Relaxed structures from a DFT study of interstitial H in amorphous In-Ga-Zn oxide (In:Ga:Zn = 2:1:3)

They can include metastable forms and reference structures, such as a clean host or a free molecule. Learned potentials proposed many of the starting structures, and made any amorphous part.

A periodic cell (Ga12HIn24O90Zn36, charge -1), relaxed in HSE06:
163
Lattice="12.7144 0 0 0 12.7144 0 0 0 12.7144" pbc="T T T"
O 1.661 3.175 0.122
Zn 2.539 9.812 0.099
Zn 10.069 11.088 0.083
Zn 4.91 8.171 0.2
O 11.992 11.311 0.243
O 9.037 0.06 0.544
O 2.941 7.818 0.545
Zn 7.679 9.261 0.593
O 11.809 1.453 0.687
Zn 12.422 9.353 0.766
O 5.856 0.32 0.947
In 3.421 4.222 0.914
Zn 9.896 1.869 0.964
H 2.635 7.047 1.104
Zn 10.036 7.454 1.07
O 9.581 9.47 1.212
Zn 5.057 11.351 1.16
O 1.861 0.489 1.257
O 6.421 7.961 1.338
Ga 0.108 12.625 1.257
Zn 0.182 2.928 1.376
O 11.636 4.516 1.408
In 6.979 5.912 1.449
O 1.34 10.013 1.525
O 4.957 5.542 1.623
Ga 0.255 5.915 1.559
O 11.97 7.571 1.58
O 2.093 5.658 1.749
O 7.014 10.683 1.783
In 7.542 0.013 2.116
O 8.944 6.113 2.068
O 4.195 10.576 2.704
O 3.579 3.239 2.797
Zn 2.498 1.492 2.877
O 9.769 2.348 2.87
O 6.93 1.816 2.994
In 2.544 9.294 3.045
O 12.213 12.426 2.978
O 0.944 2.766 3.125
In 10.486 4.552 3.151
In 5.985 9.281 3.158
Ga 4.754 6.256 3.305
In 9.223 10.118 3.337
O 4.318 8.033 3.438
Zn 10.652 0.719 3.504
O 0.183 5.603 3.501
O 9.045 12.191 3.546
Zn 12.017 7.84 3.598
In 2.038 4.586 3.704
O 7.892 8.623 3.668
Zn 5.094 2.322 3.774
O 6.532 5.972 3.847
O 3.897 0.807 4.026
Ga 8.17 2.647 3.991
O 1.146 8.232 4.079
O 10.616 6.436 4.245
In 8.524 6.74 4.229
O 10.876 9.317 4.286
O 8.678 4.401 4.376
O 3.657 5.547 4.579
O 2.116 10.814 4.639
O 6.124 10.832 4.579
In 4.117 11.608 4.6
Zn 0.078 2.621 4.838
In 0.329 11.938 4.808
O 11.23 3.683 4.988
O 6.092 3.024 5.32
O 11.163 0.328 5.413
O 1.14 1.088 5.372
O 8.666 1.913 5.636
Zn 6.396 4.889 5.641
In 12.152 5.636 5.562
O 1.126 4.259 5.743
Zn 3.833 6.936 5.88
O 8.76 10.531 5.862
In 9.141 12.565 5.926
In 1.421 9.039 5.964
O 8.903 7.51 6.208
Ga 6.879 10.745 6.228
O 3.47 8.739 6.291
In 10.263 9.093 6.261
O 12.57 10.525 6.267
In 9.559 3.877 6.368
O 0.158 7.32 6.546
Zn 6.786 1.77 6.564
O 4.523 11.254 6.644
O 5.625 6.414 6.698
O 7.146 12.512 6.858
Ga 1.846 1.53 6.967
Zn 11.492 1.118 7.129
O 7.854 4.882 7.111
O 3.035 2.876 7.317
Ga 2.064 4.408 7.304
O 11.04 5.121 7.353
O 6.454 9.344 7.372
O 2.867 6.039 7.516
In 7.407 7.352 7.573
Ga 4.579 9.51 7.59
O 9.918 0.036 7.94
O 10.433 2.682 7.916
O 2.216 0.04 7.981
O 0.285 1.913 7.985
Ga 12.55 10.36 8.092
Ga 3.961 12.262 8.063
O 1.245 9.183 8.209
O 10.878 9.543 8.207
O 4.972 1.015 8.408
O 7.629 2.087 8.482
In 0.826 6.938 8.463
Zn 11.995 3.681 8.641
In 4.666 6.081 8.557
Zn 6.691 0.31 8.843
Zn 7.264 4.061 8.775
O 0.967 4.755 8.803
Zn 10.151 5.986 8.773
Ga 9.346 1.591 8.863
O 4.267 8.208 8.951
Zn 4.008 2.567 9.076
O 4.208 10.776 9.129
O 9.032 7.55 9.189
O 5.268 4.161 9.325
Zn 1.08 0.784 9.439
O 6.497 6.739 9.401
O 12.376 11.645 9.351
Zn 2.58 9.197 9.65
Zn 10.422 11.794 9.571
O 11.762 6.894 9.651
O 8.75 4.724 9.971
In 10.605 8.623 10.142
O 2.389 2.404 10.172
O 1.87 7.391 10.256
O 7.348 12.027 10.274
O 10.018 0.96 10.484
Zn 5.475 8.05 10.546
Zn 7.795 10.278 10.54
O 12.026 3.499 10.695
In 1.41 4.189 10.933
In 8.063 6.585 10.857
O 9.742 10.481 10.856
Zn 4.042 11.269 10.989
O 2.135 10.485 11.06
Zn 0.293 11.129 11.19
O 0.612 0.508 11.261
Zn 5.195 4.436 11.305
Zn 0.234 7.341 11.308
Zn 11.693 1.664 11.395
O 7.06 1.965 11.44
Zn 3.36 6.961 11.418
O 7.313 8.689 11.388
O 4.144 0.397 11.478
Zn 8.315 0.502 11.492
O 3.291 5.07 11.519
O 12.179 9.076 11.506
Zn 8.027 3.625 11.561
In 10.959 4.837 12.028
O 9.895 6.709 11.96
In 2.395 1.347 12.081
O 6.909 5.237 12.123
O 0.232 5.699 12.248
Ga 5.519 1.4 12.257
O 4.646 2.969 12.489
O 9.61 3.36 12.54
O 4.494 10.125 12.523
